Relaxed surfaces of Zn2GeTe4 (I-42m)

Miller indices refer to the conventional cell with roughly a = 6.2 Å, c = 11.6 Å. A slab's termination, or an adsorbate's site, needn't be the most stable one. Unless it was free, the lattice is the bulk crystal's, which may come from another functional.

A (100) slab (4 Ge, 16 Te and 8 Zn atoms), relaxed in r2SCAN+rVV10:
28
Lattice="5.9626 0 0 0 11.421 0 0 0 26.349" pbc="T T F"
Te 1.632 4.142 6.929
Te 4.331 7.279 6.929
Ge 2.981 5.711 8.404
Zn 0.32 3.296 8.927
Zn 5.642 8.125 8.927
Te 1.529 1.271 10.005
Te 4.433 10.15 10.005
Te 4.457 4.485 10.223
Te 1.506 6.936 10.223
Zn 2.971 2.822 11.578
Zn 2.992 8.599 11.578
Ge 0 0 11.697
Te 1.404 4.33 13.114
Te 4.558 7.091 13.114
Te 4.386 1.381 13.235
Te 1.577 10.04 13.235
Ge 2.981 5.711 14.652
Zn 5.952 2.888 14.771
Zn 0.01 8.533 14.771
Te 1.476 1.225 16.126
Te 4.487 10.196 16.126
Te 4.51 4.44 16.344
Te 1.452 6.981 16.344
Zn 3.301 2.414 17.422
Zn 2.661 9.007 17.422
Ge 0 0 17.945
Te 4.613 1.569 19.42
Te 1.349 9.852 19.42

A (100) slab (6 Ge, 24 Te and 12 Zn atoms), relaxed in r2SCAN+rVV10 with the first 18 atoms held:
42
Lattice="5.9626 0 0 0 11.421 0 0 0 32.3116" pbc="T T F"
Te 1.409 4.398 13.093
Te 4.554 7.023 13.093
Te 4.39 1.312 13.256
Te 1.573 10.109 13.256
Zn 0 2.855 14.665
Ge 2.981 5.711 14.665
Zn 0 8.566 14.665
Te 1.573 1.312 16.074
Te 4.39 10.109 16.074
Te 4.554 4.398 16.238
Te 1.409 7.023 16.238
Ge 0 0 17.646
Zn 2.981 2.855 17.646
Zn 2.981 8.566 17.646
Te 1.409 4.398 19.055
Te 4.554 7.023 19.055
Te 4.39 1.312 19.219
Te 1.573 10.109 19.219
Te 1.634 4.165 6.925
Te 4.329 7.256 6.925
Ge 2.981 5.711 8.425
Zn 0.324 3.301 8.911
Zn 5.638 8.12 8.911
Te 1.547 1.293 10.013
Te 4.415 10.128 10.013
Te 4.459 4.458 10.225
Te 1.504 6.963 10.225
Zn 2.971 2.821 11.639
Zn 2.991 8.6 11.639
Ge 0 0 11.659
Zn 5.952 2.89 20.673
Ge 2.981 5.711 20.652
Zn 0.01 8.531 20.673
Te 1.478 1.253 22.087
Te 4.485 10.168 22.087
Te 4.529 4.418 22.298
Te 1.434 7.003 22.298
Zn 3.306 2.409 23.401
Zn 2.657 9.012 23.401
Ge 0 0 23.886
Te 4.615 1.546 25.387
Te 1.347 9.875 25.387
